Relaxed surfaces of WFeB2 (Pmc21)

Miller indices refer to the conventional cell with roughly a = 3.0 Å, b = 4.3 Å, c = 5.8 Å. A slab's termination, or an adsorbate's site, needn't be the most stable one. Unless it was free, the lattice is the bulk crystal's, which may come from another functional.

A (102) slab (20 B, 10 Fe and 10 W atoms, net moment 16 μB), relaxed in RPBE with the first 20 atoms held:
40
Lattice="4.3749 0 0 0 8.35 0 0 0 23.8592" pbc="T T F"
B 1.662 0.151 6.207
B 2.713 4.326 6.207
Fe 1.599 2.31 6.476
Fe 2.776 6.485 6.476
B 3.697 2.929 6.635
B 0.678 7.104 6.635
W 3.82 0.665 6.77
W 0.555 4.84 6.77
B 2.75 2.174 8.191
B 1.625 6.349 8.191
Fe 1.595 0.151 8.423
Fe 2.78 4.326 8.423
W 0.546 2.713 8.793
W 3.828 6.888 8.793
B 3.618 0.807 8.982
B 0.757 4.982 8.982
B 1.673 4.149 10.291
B 2.702 8.324 10.291
Fe 2.764 2.192 10.427
Fe 1.61 6.367 10.427
W 0.531 0.536 10.904
W 3.844 4.711 10.904
B 0.769 2.807 11.081
B 3.606 6.982 11.081
B 1.694 1.962 12.394
B 2.681 6.137 12.394
Fe 2.733 0.011 12.527
Fe 1.642 4.186 12.527
W 3.861 2.52 12.961
W 0.514 6.695 12.961
B 0.786 0.632 13.196
B 3.589 4.807 13.196
Fe 1.654 2.11 14.624
Fe 2.721 6.285 14.624
B 2.759 3.973 14.745
B 1.616 8.148 14.745
W 3.823 0.386 14.901
W 0.551 4.561 14.901
B 3.771 2.601 15.25
B 0.604 6.776 15.25

A (102) slab with Cl added as an adsorbate (40 B, 1 Cl, 20 Fe and 20 W atoms, net moment 32.6 μB), relaxed in RPBE with the first 40 atoms held:
81
Lattice="-8.7498 0 0 -4.3749 -8.35 0 0 0 23.8592" pbc="T T F"
B -11.463 -8.199 6.207
B -7.088 -8.199 6.207
B -10.411 -4.024 6.207
B -6.036 -4.024 6.207
Fe -11.526 -6.04 6.476
Fe -7.151 -6.04 6.476
Fe -5.974 -1.865 6.476
Fe -1.599 -1.865 6.476
B -9.427 -5.421 6.635
B -5.053 -5.421 6.635
B -8.072 -1.246 6.635
B -3.697 -1.246 6.635
W -9.304 -7.685 6.77
W -4.93 -7.685 6.77
W -8.195 -3.51 6.77
W -3.82 -3.51 6.77
B -10.374 -6.176 8.191
B -5.999 -6.176 8.191
B -7.125 -2.001 8.191
B -2.75 -2.001 8.191
Fe -11.53 -8.199 8.423
Fe -7.155 -8.199 8.423
Fe -10.345 -4.024 8.423
Fe -5.97 -4.024 8.423
W -8.203 -5.637 8.793
W -3.828 -5.637 8.793
W -9.296 -1.462 8.793
W -4.921 -1.462 8.793
B -9.506 -7.543 8.982
B -5.132 -7.543 8.982
B -7.993 -3.368 8.982
B -3.618 -3.368 8.982
B -7.077 -4.201 10.291
B -2.702 -4.201 10.291
B -6.048 -0.026 10.291
B -1.673 -0.026 10.291
Fe -10.36 -6.158 10.427
Fe -5.985 -6.158 10.427
Fe -7.139 -1.983 10.427
Fe -2.764 -1.983 10.427
W -12.594 -7.813 10.9
W -8.219 -7.814 10.903
W -9.285 -3.641 10.91
W -4.904 -3.641 10.905
B -7.983 -5.54 11.08
B -3.598 -5.538 11.084
B -5.144 -1.37 11.084
B -0.77 -1.365 11.079
B -11.437 -6.382 12.39
B -7.063 -6.381 12.388
B -6.051 -2.228 12.401
B -1.696 -2.203 12.386
Fe -10.398 -8.339 12.525
Fe -6.013 -8.323 12.537
Fe -7.089 -4.159 12.536
Fe -2.781 -4.112 12.593
W -9.279 -5.82 12.949
W -8.23 -1.662 12.949
W -4.894 -5.826 12.963
W -3.857 -1.632 12.958
B -12.35 -7.726 13.185
B -7.981 -7.706 13.186
B -5.085 -3.562 13.219
B -9.548 -3.54 13.19
Fe -7.112 -6.262 14.602
Fe -11.494 -6.249 14.604
Fe -6.005 -2.092 14.585
Fe -1.684 -2.083 14.588
B -10.398 -4.369 14.7
B -5.973 -4.387 14.691
B -7.131 -0.217 14.722
B -2.768 -0.19 14.724
W -9.314 -7.954 14.901
W -4.93 -7.982 14.902
W -8.207 -3.789 14.895
B -5.041 -5.795 15.236
B -9.375 -5.737 15.235
W -3.842 -3.788 15.202
B -8.137 -1.588 15.242
B -3.794 -1.541 15.228
Cl -3.658 -3.893 17.511

A (102) slab with OH added as an adsorbate (40 B, 20 Fe, 1 H, 1 O and 20 W atoms, net moment 32.6 μB), relaxed in RPBE with the first 40 atoms held:
82
Lattice="-8.7498 0 0 -4.3749 -8.35 0 0 0 23.8592" pbc="T T F"
B -11.463 -8.199 6.207
B -7.088 -8.199 6.207
B -10.411 -4.024 6.207
B -6.036 -4.024 6.207
Fe -11.526 -6.04 6.476
Fe -7.151 -6.04 6.476
Fe -5.974 -1.865 6.476
Fe -1.599 -1.865 6.476
B -9.427 -5.421 6.635
B -5.053 -5.421 6.635
B -8.072 -1.246 6.635
B -3.697 -1.246 6.635
W -9.304 -7.685 6.77
W -4.93 -7.685 6.77
W -8.195 -3.51 6.77
W -3.82 -3.51 6.77
B -10.374 -6.176 8.191
B -5.999 -6.176 8.191
B -7.125 -2.001 8.191
B -2.75 -2.001 8.191
Fe -11.53 -8.199 8.423
Fe -7.155 -8.199 8.423
Fe -10.345 -4.024 8.423
Fe -5.97 -4.024 8.423
W -8.203 -5.637 8.793
W -3.828 -5.637 8.793
W -9.296 -1.462 8.793
W -4.921 -1.462 8.793
B -9.506 -7.543 8.982
B -5.132 -7.543 8.982
B -7.993 -3.368 8.982
B -3.618 -3.368 8.982
B -7.077 -4.201 10.291
B -2.702 -4.201 10.291
B -6.048 -0.026 10.291
B -1.673 -0.026 10.291
Fe -10.36 -6.158 10.427
Fe -5.985 -6.158 10.427
Fe -7.139 -1.983 10.427
Fe -2.764 -1.983 10.427
W -12.594 -7.814 10.9
W -8.219 -7.816 10.905
W -9.284 -3.641 10.91
W -4.904 -3.64 10.903
B -7.984 -5.541 11.08
B -3.602 -5.539 11.082
B -5.147 -1.369 11.083
B -0.77 -1.365 11.079
B -11.44 -6.381 12.39
B -7.062 -6.38 12.388
B -6.05 -2.228 12.402
B -1.697 -2.201 12.386
Fe -10.399 -8.341 12.528
Fe -6.009 -8.32 12.54
Fe -7.09 -4.159 12.534
Fe -2.784 -4.111 12.576
W -8.23 -1.665 12.949
W -9.28 -5.82 12.953
W -4.894 -5.822 12.969
W -3.856 -1.626 12.952
B -12.354 -7.729 13.183
B -7.978 -7.704 13.187
B -5.08 -3.563 13.215
B -9.555 -3.54 13.191
Fe -11.494 -6.254 14.598
Fe -7.112 -6.263 14.605
Fe -5.993 -2.103 14.578
Fe -1.69 -2.086 14.584
B -10.404 -4.369 14.693
B -5.962 -4.383 14.686
B -7.127 -0.225 14.716
B -2.767 -0.19 14.72
W -9.315 -7.954 14.9
W -4.929 -7.99 14.903
W -8.206 -3.792 14.892
B -5.036 -5.802 15.237
B -9.379 -5.737 15.239
B -8.133 -1.593 15.242
B -3.794 -1.543 15.228
W -3.834 -3.789 15.264
O -3.691 -3.896 17.169
H -3.872 -4.733 17.625

A (102) slab with OH added as an adsorbate (40 B, 20 Fe, 1 H, 1 O and 20 W atoms, net moment 31.8 μB), relaxed in RPBE with the first 40 atoms held:
82
Lattice="-8.7498 0 0 -4.3749 -8.35 0 0 0 23.8592" pbc="T T F"
B -11.463 -8.199 6.207
B -7.088 -8.199 6.207
B -10.411 -4.024 6.207
B -6.036 -4.024 6.207
Fe -11.526 -6.04 6.476
Fe -7.151 -6.04 6.476
Fe -5.974 -1.865 6.476
Fe -1.599 -1.865 6.476
B -9.427 -5.421 6.635
B -5.053 -5.421 6.635
B -8.072 -1.246 6.635
B -3.697 -1.246 6.635
W -9.304 -7.685 6.77
W -4.93 -7.685 6.77
W -8.195 -3.51 6.77
W -3.82 -3.51 6.77
B -10.374 -6.176 8.191
B -5.999 -6.176 8.191
B -7.125 -2.001 8.191
B -2.75 -2.001 8.191
Fe -11.53 -8.199 8.423
Fe -7.155 -8.199 8.423
Fe -10.345 -4.024 8.423
Fe -5.97 -4.024 8.423
W -8.203 -5.637 8.793
W -3.828 -5.637 8.793
W -9.296 -1.462 8.793
W -4.921 -1.462 8.793
B -9.506 -7.543 8.982
B -5.132 -7.543 8.982
B -7.993 -3.368 8.982
B -3.618 -3.368 8.982
B -7.077 -4.201 10.291
B -2.702 -4.201 10.291
B -6.048 -0.026 10.291
B -1.673 -0.026 10.291
Fe -10.36 -6.158 10.427
Fe -5.985 -6.158 10.427
Fe -7.139 -1.983 10.427
Fe -2.764 -1.983 10.427
W -12.597 -7.813 10.902
W -8.217 -7.814 10.911
W -9.281 -3.637 10.896
W -4.903 -3.638 10.91
B -7.98 -5.543 11.082
B -3.609 -5.545 11.081
B -5.118 -1.372 11.087
B -0.777 -1.367 11.073
B -11.426 -6.392 12.391
B -7.053 -6.385 12.398
B -6.062 -2.216 12.385
B -1.704 -2.214 12.385
Fe -6.023 -8.342 12.518
Fe -2.727 -4.161 12.521
Fe -7.119 -4.147 12.54
Fe -6.03 -0.012 12.506
W -8.244 -1.64 12.939
W -9.262 -5.838 12.956
W -4.891 -5.832 12.962
W -3.862 -1.661 13.019
B -12.33 -7.708 13.196
B -7.937 -7.717 13.219
B -5.161 -3.552 13.197
B -9.52 -3.549 13.175
Fe -6.108 -2.073 14.532
Fe -11.49 -6.205 14.624
Fe -7.106 -6.219 14.64
Fe -1.625 -2.037 14.56
B -10.366 -4.366 14.721
B -7.143 -0.203 14.749
B -6.012 -4.364 14.783
B -2.749 -0.166 14.756
W -4.927 -7.953 14.891
W -9.333 -7.947 14.879
W -8.209 -3.77 14.905
W -3.833 -3.825 14.92
B -9.369 -5.737 15.244
B -8.176 -1.564 15.243
B -4.985 -5.737 15.264
B -3.754 -1.491 15.376
O -3.744 -2.367 16.613
H -4.602 -2.288 17.076

A (102) slab (40 B, 20 Fe and 20 W atoms, net moment 32 μB), relaxed in RPBE with the first 40 atoms held:
80
Lattice="-8.7498 0 0 -4.3749 -8.35 0 0 0 23.8592" pbc="T T F"
B -11.463 -8.199 6.207
B -7.088 -8.199 6.207
B -10.411 -4.024 6.207
B -6.036 -4.024 6.207
Fe -11.526 -6.04 6.476
Fe -7.151 -6.04 6.476
Fe -5.974 -1.865 6.476
Fe -1.599 -1.865 6.476
B -9.427 -5.421 6.635
B -5.053 -5.421 6.635
B -8.072 -1.246 6.635
B -3.697 -1.246 6.635
W -9.304 -7.685 6.77
W -4.93 -7.685 6.77
W -8.195 -3.51 6.77
W -3.82 -3.51 6.77
B -10.374 -6.176 8.191
B -5.999 -6.176 8.191
B -7.125 -2.001 8.191
B -2.75 -2.001 8.191
Fe -11.53 -8.199 8.423
Fe -7.155 -8.199 8.423
Fe -10.345 -4.024 8.423
Fe -5.97 -4.024 8.423
W -8.203 -5.637 8.793
W -3.828 -5.637 8.793
W -9.296 -1.462 8.793
W -4.921 -1.462 8.793
B -9.506 -7.543 8.982
B -5.132 -7.543 8.982
B -7.993 -3.368 8.982
B -3.618 -3.368 8.982
B -7.077 -4.201 10.291
B -2.702 -4.201 10.291
B -6.048 -0.026 10.291
B -1.673 -0.026 10.291
Fe -10.36 -6.158 10.427
Fe -5.985 -6.158 10.427
Fe -7.139 -1.983 10.427
Fe -2.764 -1.983 10.427
W -12.595 -7.814 10.905
W -8.219 -7.814 10.905
W -9.28 -3.639 10.905
W -4.905 -3.638 10.905
B -7.981 -5.543 11.081
B -3.605 -5.543 11.082
B -5.144 -1.368 11.082
B -0.769 -1.368 11.082
B -11.43 -6.388 12.395
B -7.055 -6.388 12.394
B -6.069 -2.213 12.395
B -1.694 -2.213 12.395
Fe -10.393 -8.341 12.528
Fe -6.017 -8.337 12.531
Fe -7.107 -4.164 12.529
Fe -2.733 -4.163 12.528
W -9.264 -5.831 12.961
W -4.888 -5.83 12.962
W -8.236 -1.655 12.962
W -3.86 -1.655 12.962
B -12.337 -7.718 13.197
B -7.967 -7.718 13.195
B -9.535 -3.543 13.196
B -5.161 -3.543 13.197
Fe -11.47 -6.242 14.626
Fe -7.094 -6.246 14.625
Fe -6.029 -2.068 14.625
Fe -1.655 -2.067 14.625
B -10.366 -4.378 14.747
B -5.991 -4.379 14.749
B -7.133 -0.204 14.746
B -2.758 -0.204 14.751
W -9.301 -7.964 14.901
W -4.926 -7.965 14.901
W -8.198 -3.79 14.901
W -3.824 -3.79 14.902
B -9.355 -5.749 15.251
B -4.975 -5.75 15.252
B -8.147 -1.575 15.251
B -3.772 -1.575 15.253
